Relaxed structures from a DFT study of Ga on Rh's site at the 1/2⟨110⟩ 60° dislocation in Rh (Fm-3m)

They can include metastable forms and reference structures, such as a clean host or a free molecule. Learned potentials proposed many of the starting structures, and made any amorphous part.

The defect in the dipole's cell (GaRh629), relaxed in PBEsol with the first 420 atoms held:
630
Lattice="40.6923 0 -0.6684 1.2043 26.2167 0.6924 0 0 8.0214" pbc="T T T"
Rh 39.639 9.877 -0.299
Rh 25.884 3.016 -0.175
Rh 21.156 3.115 -0.21
Rh 22.783 5.244 -0.15
Rh 38.204 7.618 -0.202
Rh 35.098 9.699 -0.171
Rh 36.579 11.949 -0.233
Rh 33.828 0.95 -0.06
Rh 30.61 3.037 -0.112
Rh 35.337 3.162 -0.056
Rh 27.461 5.187 -0.125
Rh 32.133 5.243 -0.098
Rh 36.815 5.379 -0.078
Rh 24.398 7.395 -0.107
Rh 29.011 7.377 -0.102
Rh 19.806 7.525 -0.113
Rh 33.62 7.463 -0.122
Rh 38.6 1.124 0.007
Rh 40.088 3.338 0.003
Rh 2.021 7.829 0.24
Rh 0.868 5.543 0.703
Rh 36.815 22.917 0.705
Rh 38.303 25.131 0.701
Rh 2.701 1.299 0.774
Rh 40.088 20.876 0.786
Rh 41.566 23.092 0.764
Rh 7.524 1.367 0.937
Rh 4.237 3.482 0.891
Rh 40.325 14.306 0.942
Rh 38.699 18.637 0.91
Rh 17.13 1.117 1.041
Rh 12.33 1.321 1.006
Rh 9.119 3.534 1.036
Rh 40.47 7.722 1.049
Rh 38.845 12.043 1.031
Rh 37.264 16.377 1.008
Rh 23.523 3.05 1.142
Rh 18.78 3.206 1.115
Rh 13.991 3.427 1.091
Rh 5.761 5.64 1.101
Rh 37.373 9.78 1.11
Rh 35.793 14.118 1.095
Rh 31.446 0.884 1.229
Rh 28.246 3.013 1.191
Rh 25.124 5.201 1.198
Rh 29.797 5.202 1.227
Rh 20.435 5.313 1.179
Rh 34.471 5.305 1.249
Rh 15.682 5.508 1.171
Rh 10.679 5.668 1.161
Rh 22.096 7.448 1.227
Rh 26.704 7.371 1.234
Rh 31.317 7.41 1.23
Rh 35.918 7.533 1.186
Rh 17.535 7.624 1.223
Rh 13.092 7.872 1.235
Rh 32.817 9.634 1.207
Rh 34.31 11.87 1.167
Rh 36.211 1.033 1.312
Rh 32.972 3.09 1.255
Rh 37.709 3.246 1.306
Rh 39.172 5.462 1.281
Rh 8.712 7.89 1.279
Rh 14.644 9.988 1.295
Rh 10.167 10.113 1.344
Rh 16.198 12.118 1.341
Rh 4.257 7.856 1.431
Rh 5.706 10.07 1.444
Rh 7.198 12.293 1.428
Rh 11.697 12.292 1.371
Rh 13.247 14.443 1.402
Rh 8.709 14.504 1.432
Rh 2.382 25.305 1.436
Rh 2.685 12.212 1.54
Rh 4.172 14.444 1.496
Rh 1.112 16.556 1.548
Rh 5.676 16.668 1.478
Rh 10.244 16.691 1.451
Rh 2.59 18.792 1.498
Rh 7.199 18.879 1.478
Rh 11.812 18.861 1.483
Rh 4.077 21.012 1.474
Rh 13.427 21.012 1.526
Rh 8.749 21.069 1.501
Rh 5.6 23.218 1.488
Rh 7.151 25.407 1.544
Rh 1.209 9.975 1.613
Rh 15.054 23.141 1.586
Rh 10.326 23.24 1.551
Rh 11.919 25.398 1.622
Rh 16.687 25.248 1.658
Rh 35.906 25.035 1.999
Rh 0.304 1.219 2.051
Rh 1.797 3.434 2.077
Rh 37.731 20.793 2.1
Rh 39.194 23.009 2.075
Rh 40.692 25.222 2.07
Rh 5.11 1.342 2.204
Rh 40.986 18.722 2.196
Rh 9.931 1.367 2.315
Rh 6.673 3.512 2.323
Rh 3.327 5.594 2.303
Rh 41.111 12.137 2.288
Rh 39.531 16.474 2.272
Rh 36.434 18.532 2.334
Rh 14.732 1.227 2.363
Rh 16.392 3.313 2.441
Rh 11.568 3.517 2.406
Rh 39.639 9.877 2.374
Rh 36.579 11.949 2.441
Rh 38.059 14.212 2.351
Rh 25.884 3.016 2.499
Rh 21.156 3.115 2.464
Rh 22.783 5.244 2.524
Rh 27.461 5.187 2.549
Rh 18.073 5.403 2.511
Rh 13.223 5.612 2.504
Rh 8.193 5.663 2.482
Rh 38.204 7.618 2.472
Rh 35.098 9.699 2.502
Rh 33.828 0.95 2.613
Rh 30.61 3.037 2.562
Rh 35.337 3.162 2.617
Rh 32.133 5.243 2.576
Rh 36.815 5.379 2.596
Rh 24.398 7.395 2.567
Rh 29.011 7.377 2.572
Rh 19.806 7.525 2.561
Rh 33.62 7.463 2.552
Rh 15.296 7.746 2.563
Rh 10.905 7.923 2.589
Rh 16.886 9.868 2.619
Rh 38.6 1.124 2.681
Rh 40.088 3.338 2.677
Rh 6.492 7.859 2.666
Rh 7.936 10.096 2.723
Rh 12.404 10.082 2.652
Rh 13.949 12.223 2.691
Rh 9.446 12.31 2.731
Rh 4.946 12.263 2.812
Rh 6.442 14.485 2.795
Rh 10.978 14.492 2.751
Rh 3.393 16.621 2.843
Rh 7.96 16.694 2.798
Rh 12.528 16.655 2.783
Rh 4.893 18.845 2.82
Rh 14.114 18.809 2.823
Rh 9.506 18.885 2.816
Rh 1.739 20.95 2.801
Rh 6.413 21.054 2.822
Rh 3.238 23.165 2.794
Rh 4.764 25.371 2.82
Rh 2.021 7.829 2.913
Rh 3.464 10.04 2.855
Rh 1.901 14.385 2.884
Rh 11.086 21.055 2.852
Rh 7.963 23.243 2.859
Rh 12.687 23.206 2.908
Rh 9.538 25.418 2.928
Rh 14.3 25.339 2.979
Rh 2.701 1.299 3.447
Rh 0.868 5.543 3.376
Rh 36.815 22.917 3.379
Rh 41.566 23.092 3.438
Rh 38.303 25.131 3.375
Rh 40.088 20.876 3.459
Rh 7.524 1.367 3.611
Rh 4.237 3.482 3.565
Rh 40.325 14.306 3.616
Rh 38.699 18.637 3.584
Rh 17.13 1.117 3.714
Rh 12.33 1.321 3.679
Rh 9.119 3.534 3.71
Rh 40.47 7.722 3.722
Rh 38.845 12.043 3.705
Rh 37.264 16.377 3.682
Rh 23.523 3.05 3.816
Rh 18.78 3.206 3.788
Rh 13.991 3.427 3.765
Rh 15.682 5.508 3.845
Rh 5.761 5.64 3.775
Rh 10.679 5.668 3.835
Rh 37.373 9.78 3.784
Rh 34.31 11.87 3.84
Rh 35.793 14.118 3.769
Rh 31.446 0.884 3.903
Rh 28.247 3.013 3.864
Rh 32.972 3.09 3.929
Rh 25.124 5.201 3.871
Rh 29.797 5.202 3.901
Rh 20.435 5.313 3.852
Rh 34.471 5.305 3.923
Rh 22.096 7.448 3.901
Rh 26.704 7.371 3.908
Rh 31.317 7.41 3.904
Rh 35.918 7.533 3.86
Rh 17.535 7.624 3.897
Rh 13.092 7.872 3.909
Rh 32.817 9.634 3.881
Rh 36.211 1.033 3.985
Rh 37.709 3.246 3.98
Rh 39.172 5.462 3.955
Rh 8.712 7.89 3.953
Rh 14.644 9.988 3.969
Rh 10.167 10.113 4.018
Rh 16.198 12.118 4.015
Rh 11.697 12.292 4.044
Rh 4.257 7.856 4.105
Rh 5.706 10.07 4.117
Rh 7.198 12.293 4.102
Rh 13.247 14.443 4.076
Rh 8.709 14.504 4.106
Rh 10.244 16.691 4.125
Rh 4.077 21.012 4.148
Rh 2.382 25.305 4.11
Rh 2.685 12.212 4.213
Rh 4.172 14.444 4.17
Rh 1.112 16.556 4.222
Rh 5.676 16.668 4.152
Rh 2.59 18.792 4.172
Rh 7.199 18.879 4.152
Rh 11.812 18.861 4.156
Rh 13.427 21.012 4.2
Rh 8.749 21.069 4.175
Rh 5.6 23.218 4.161
Rh 10.326 23.24 4.225
Rh 7.151 25.407 4.217
Rh 1.209 9.975 4.286
Rh 15.054 23.141 4.26
Rh 16.687 25.248 4.332
Rh 11.919 25.398 4.295
Rh 0.304 1.219 4.725
Rh 39.194 23.009 4.749
Rh 35.906 25.035 4.672
Rh 40.692 25.222 4.744
Rh 1.797 3.434 4.751
Rh 37.731 20.793 4.774
Rh 5.11 1.342 4.877
Rh 39.531 16.474 4.946
Rh 40.986 18.722 4.87
Rh 14.732 1.227 5.036
Rh 9.931 1.367 4.989
Rh 6.672 3.512 4.996
Rh 3.327 5.594 4.977
Rh 39.639 9.877 5.048
Rh 41.111 12.137 4.962
Rh 38.059 14.212 5.025
Rh 36.434 18.532 5.008
Rh 21.156 3.115 5.138
Rh 16.392 3.313 5.115
Rh 11.568 3.517 5.079
Rh 38.204 7.618 5.146
Rh 36.579 11.949 5.114
Rh 25.884 3.016 5.173
Rh 30.61 3.037 5.236
Rh 22.783 5.244 5.198
Rh 27.461 5.187 5.223
Rh 32.133 5.243 5.25
Rh 18.073 5.403 5.184
Rh 13.223 5.612 5.177
Rh 8.193 5.663 5.156
Rh 24.398 7.395 5.241
Rh 29.011 7.377 5.246
Rh 19.806 7.525 5.234
Rh 33.62 7.463 5.226
Rh 15.296 7.746 5.237
Rh 35.098 9.699 5.176
Rh 33.828 0.95 5.287
Rh 35.337 3.162 5.291
Rh 40.088 3.338 5.35
Rh 36.815 5.379 5.27
Rh 6.492 7.859 5.34
Rh 10.905 7.923 5.263
Rh 16.886 9.868 5.293
Rh 12.404 10.082 5.325
Rh 38.6 1.124 5.354
Rh 7.936 10.096 5.397
Rh 13.949 12.223 5.365
Rh 9.446 12.31 5.404
Rh 10.978 14.492 5.425
Rh 3.464 10.04 5.529
Rh 4.946 12.263 5.486
Rh 6.442 14.485 5.469
Rh 3.393 16.621 5.517
Rh 7.96 16.694 5.472
Rh 12.528 16.655 5.456
Rh 4.893 18.845 5.494
Rh 14.114 18.809 5.497
Rh 9.506 18.885 5.49
Rh 1.739 20.95 5.475
Rh 6.413 21.054 5.496
Rh 11.086 21.055 5.526
Rh 3.238 23.165 5.468
Rh 7.963 23.243 5.533
Rh 4.764 25.371 5.494
Rh 2.021 7.829 5.587
Rh 1.901 14.385 5.557
Rh 12.687 23.206 5.582
Rh 9.538 25.418 5.602
Rh 14.3 25.339 5.653
Rh 0.868 5.543 6.05
Rh 38.303 25.131 6.049
Rh 2.701 1.299 6.121
Rh 40.088 20.876 6.133
Rh 36.815 22.917 6.052
Rh 41.566 23.092 6.112
Rh 4.237 3.482 6.239
Rh 7.524 1.367 6.284
Rh 40.325 14.306 6.29
Rh 38.699 18.637 6.258
Rh 17.13 1.117 6.388
Rh 12.33 1.321 6.353
Rh 13.991 3.427 6.438
Rh 9.119 3.534 6.383
Rh 5.761 5.64 6.449
Rh 40.47 7.722 6.396
Rh 38.845 12.043 6.378
Rh 35.793 14.118 6.442
Rh 37.264 16.377 6.356
Rh 23.523 3.05 6.489
Rh 28.247 3.013 6.538
Rh 18.78 3.206 6.462
Rh 25.124 5.201 6.545
Rh 20.435 5.313 6.526
Rh 15.682 5.508 6.518
Rh 10.679 5.668 6.509
Rh 35.918 7.533 6.533
Rh 37.373 9.78 6.457
Rh 34.31 11.87 6.514
Rh 31.446 0.884 6.576
Rh 32.972 3.09 6.603
Rh 29.797 5.202 6.575
Rh 34.471 5.305 6.596
Rh 39.172 5.462 6.629
Rh 22.096 7.448 6.574
Rh 26.704 7.371 6.581
Rh 31.317 7.41 6.577
Rh 17.535 7.624 6.571
Rh 8.712 7.89 6.627
Rh 13.092 7.872 6.583
Rh 32.817 9.634 6.554
Rh 14.644 9.988 6.643
Rh 36.211 1.033 6.659
Rh 37.709 3.246 6.654
Rh 10.167 10.113 6.691
Rh 16.198 12.118 6.689
Rh 11.697 12.292 6.718
Rh 4.257 7.856 6.778
Rh 5.706 10.071 6.791
Rh 7.198 12.293 6.775
Rh 4.172 14.444 6.843
Rh 13.247 14.443 6.75
Rh 8.709 14.504 6.78
Rh 5.676 16.668 6.826
Rh 10.244 16.691 6.799
Rh 2.59 18.792 6.846
Rh 7.199 18.879 6.826
Rh 11.812 18.861 6.83
Rh 4.077 21.012 6.821
Rh 8.749 21.069 6.848
Rh 5.6 23.218 6.835
Rh 2.382 25.305 6.784
Rh 2.685 12.212 6.887
Rh 1.112 16.556 6.895
Rh 13.427 21.012 6.874
Rh 15.054 23.141 6.934
Rh 10.326 23.24 6.898
Rh 7.151 25.407 6.891
Rh 1.209 9.975 6.96
Rh 16.687 25.248 7.006
Rh 11.919 25.398 6.969
Rh 35.906 25.035 7.346
Rh 0.304 1.219 7.398
Rh 1.797 3.434 7.424
Rh 37.731 20.793 7.447
Rh 39.194 23.009 7.422
Rh 40.692 25.222 7.417
Rh 40.986 18.722 7.544
Rh 5.11 1.342 7.551
Rh 41.111 12.137 7.635
Rh 39.531 16.474 7.62
Rh 14.732 1.227 7.71
Rh 9.931 1.367 7.662
Rh 6.672 3.512 7.67
Rh 3.327 5.594 7.651
Rh 38.059 14.212 7.698
Rh 36.434 18.532 7.681
Rh 16.392 3.313 7.788
Rh 11.568 3.517 7.753
Rh 8.193 5.663 7.829
Rh 18.073 5.403 7.858
Rh 13.223 5.612 7.851
Rh 15.296 7.746 7.911
Rh 10.905 7.924 7.936
Rh 6.492 7.859 8.014
Rh 16.886 9.868 7.967
Rh 12.404 10.082 7.999
Rh 13.949 12.223 8.038
Rh 7.936 10.096 8.07
Rh 9.446 12.31 8.078
Rh 6.442 14.485 8.143
Rh 10.978 14.492 8.1
Rh 7.96 16.694 8.146
Rh 12.528 16.655 8.131
Rh 1.739 20.95 8.149
Rh 3.238 23.165 8.142
Rh 3.464 10.04 8.202
Rh 4.946 12.263 8.16
Rh 1.901 14.385 8.232
Rh 3.393 16.621 8.191
Rh 4.893 18.845 8.168
Rh 14.114 18.809 8.171
Rh 9.506 18.885 8.164
Rh 6.413 21.054 8.171
Rh 11.086 21.055 8.2
Rh 7.963 23.243 8.207
Rh 4.764 25.371 8.168
Rh 12.687 23.206 8.256
Rh 14.3 25.339 8.327
Rh 9.538 25.418 8.276
Rh 19.523 1.009 -0.281
Rh 29.059 0.848 -0.166
Rh 24.29 0.858 -0.242
Rh 33.526 14.042 -0.163
Rh 25.966 9.562 -0.076
Rh 30.535 9.587 -0.103
Rh 21.404 9.665 -0.067
Rh 27.503 11.743 -0.059
Rh 32.039 11.811 -0.12
Rh 29.012 13.961 -0.052
Rh 22.963 11.805 -0.025
Rh 24.515 13.958 0.006
Rh 26.037 16.137 0.029
Rh 23.155 18.383 0.147
Rh 27.472 18.376 0.092
Rh 25.546 20.584 0.24
Rh 30.451 20.615 0.284
Rh 27.098 22.725 0.347
Rh 22.221 22.828 0.289
Rh 23.881 24.933 0.376
Rh 28.688 24.89 0.445
Rh 31.975 22.773 0.494
Rh 33.51 24.956 0.604
Rh 35.341 20.71 0.677
Rh 26.672 0.837 1.125
Rh 21.911 0.916 1.074
Rh 34.184 18.426 1.14
Rh 31.265 13.992 1.236
Rh 32.745 16.214 1.194
Rh 23.683 9.597 1.267
Rh 28.251 9.561 1.252
Rh 19.139 9.757 1.275
Rh 25.232 11.754 1.297
Rh 29.77 11.77 1.253
Rh 20.699 11.894 1.321
Rh 26.768 13.932 1.318
Rh 28.269 16.162 1.326
Rh 22.262 14.03 1.358
Rh 17.766 14.255 1.384
Rh 23.811 16.167 1.4
Rh 19.33 16.387 1.43
Rh 14.808 16.591 1.443
Rh 29.716 18.394 1.38
Rh 25.305 18.315 1.502
Rh 20.923 18.511 1.485
Rh 16.413 18.732 1.491
Rh 18.135 20.853 1.542
Rh 22.975 20.644 1.556
Rh 28.012 20.593 1.579
Rh 19.818 22.944 1.611
Rh 24.64 22.733 1.653
Rh 29.537 22.744 1.736
Rh 26.28 24.887 1.741
Rh 21.478 25.03 1.69
Rh 32.882 20.659 1.759
Rh 31.1 24.912 1.852
Rh 34.412 22.82 1.976
Rh 24.29 0.857 2.432
Rh 19.523 1.009 2.393
Rh 35 16.28 2.438
Rh 29.059 0.848 2.508
Rh 33.526 14.042 2.51
Rh 25.967 9.56 2.598
Rh 30.535 9.587 2.571
Rh 21.405 9.665 2.607
Rh 22.963 11.809 2.647
Rh 27.5 11.755 2.616
Rh 32.039 11.811 2.554
Rh 29.015 13.962 2.621
Rh 30.503 16.181 2.606
Rh 31.936 18.398 2.625
Rh 18.446 12.002 2.667
Rh 24.515 13.953 2.679
Rh 20.015 14.139 2.71
Rh 15.512 14.361 2.73
Rh 26.052 16.118 2.704
Rh 21.569 16.268 2.757
Rh 17.076 16.501 2.776
Rh 23.118 18.385 2.82
Rh 27.504 18.359 2.772
Rh 18.698 18.633 2.829
Rh 25.52 20.579 2.91
Rh 20.526 20.75 2.882
Rh 15.775 20.943 2.872
Rh 17.43 23.05 2.937
Rh 30.443 20.615 2.957
Rh 27.087 22.718 3.023
Rh 22.215 22.831 2.963
Rh 23.882 24.927 3.05
Rh 19.08 25.14 3.011
Rh 28.685 24.887 3.119
Rh 31.973 22.77 3.168
Rh 33.508 24.955 3.278
Rh 35.343 20.711 3.351
Rh 21.911 0.916 3.748
Rh 26.672 0.837 3.798
Rh 34.185 18.427 3.81
Rh 23.682 9.597 3.94
Rh 28.251 9.562 3.924
Rh 19.138 9.757 3.949
Rh 29.769 11.77 3.928
Rh 31.265 13.991 3.912
Rh 32.744 16.215 3.868
Rh 25.232 11.754 3.972
Rh 20.699 11.894 3.993
Rh 26.768 13.93 3.99
Rh 22.262 14.029 4.034
Rh 28.274 16.159 4.002
Rh 17.766 14.256 4.058
Rh 23.81 16.165 4.074
Rh 19.329 16.388 4.107
Rh 14.808 16.59 4.117
Rh 25.315 18.293 4.094
Rh 29.714 18.396 4.066
Rh 20.928 18.514 4.171
Rh 16.413 18.732 4.163
Rh 22.965 20.645 4.22
Rh 18.137 20.853 4.215
Rh 28.006 20.59 4.251
Rh 24.638 22.734 4.329
Rh 19.818 22.944 4.285
Rh 32.887 20.661 4.434
Rh 29.533 22.74 4.409
Rh 26.278 24.884 4.416
Rh 21.478 25.03 4.364
Rh 31.099 24.911 4.525
Rh 34.414 22.821 4.65
Rh 24.29 0.857 5.105
Rh 19.523 1.009 5.067
Rh 35 16.281 5.111
Rh 29.057 0.847 5.182
Rh 30.534 9.587 5.245
Rh 32.039 11.811 5.227
Rh 33.526 14.042 5.184
Rh 25.966 9.562 5.272
Rh 21.404 9.665 5.281
Rh 27.503 11.744 5.292
Rh 22.964 11.806 5.319
Rh 18.446 12.003 5.341
Rh 29.013 13.961 5.297
Rh 30.501 16.184 5.282
Rh 31.949 18.398 5.297
Rh 24.515 13.955 5.353
Rh 20.014 14.141 5.383
Rh 15.512 14.361 5.404
Rh 26.045 16.129 5.376
Rh 21.578 16.273 5.433
Rh 17.076 16.5 5.45
Rh 23.175 18.388 5.497
Rh 27.467 18.376 5.467
Rh 18.684 18.633 5.505
Rh 15.775 20.942 5.546
Rh 25.505 20.557 5.575
Rh 30.45 20.614 5.63
Rh 20.524 20.749 5.557
Rh 22.221 22.83 5.638
Rh 17.43 23.05 5.61
Rh 27.083 22.716 5.699
Rh 23.88 24.932 5.725
Rh 19.08 25.14 5.684
Rh 31.975 22.772 5.841
Rh 28.684 24.886 5.793
Rh 35.343 20.711 6.025
Rh 33.51 24.956 5.952
Rh 21.911 0.915 6.421
Rh 26.672 0.837 6.472
Rh 32.744 16.214 6.542
Rh 34.186 18.426 6.486
Rh 23.682 9.598 6.614
Rh 28.252 9.558 6.599
Rh 19.139 9.759 6.622
Rh 25.232 11.761 6.646
Rh 29.77 11.769 6.602
Rh 31.265 13.991 6.585
Rh 20.702 11.9 6.668
Rh 26.765 13.938 6.667
Rh 22.258 14.019 6.707
Rh 17.767 14.257 6.732
Rh 23.809 16.142 6.745
Rh 28.265 16.16 6.675
Rh 29.704 18.399 6.736
Rh 19.335 16.392 6.779
Rh 14.807 16.59 6.79
Ga 25.304 18.352 6.827
Rh 20.946 18.515 6.835
Rh 16.409 18.732 6.837
Rh 22.972 20.641 6.903
Rh 28.026 20.601 6.927
Rh 18.136 20.853 6.889
Rh 24.647 22.724 7.001
Rh 19.818 22.944 6.959
Rh 21.478 25.029 7.038
Rh 32.887 20.661 7.107
Rh 29.543 22.745 7.084
Rh 26.277 24.887 7.089
Rh 31.102 24.913 7.2
Rh 34.414 22.821 7.323
Rh 35.001 16.28 7.786
Rh 18.446 12.003 8.014
Rh 30.5 16.184 7.953
Rh 31.95 18.396 7.965
Rh 20.014 14.141 8.058
Rh 15.512 14.361 8.078
Rh 21.576 16.27 8.102
Rh 17.077 16.5 8.123
Rh 18.685 18.633 8.173
Rh 20.525 20.748 8.23
Rh 15.775 20.942 8.22
Rh 17.43 23.05 8.284
Rh 19.08 25.14 8.359
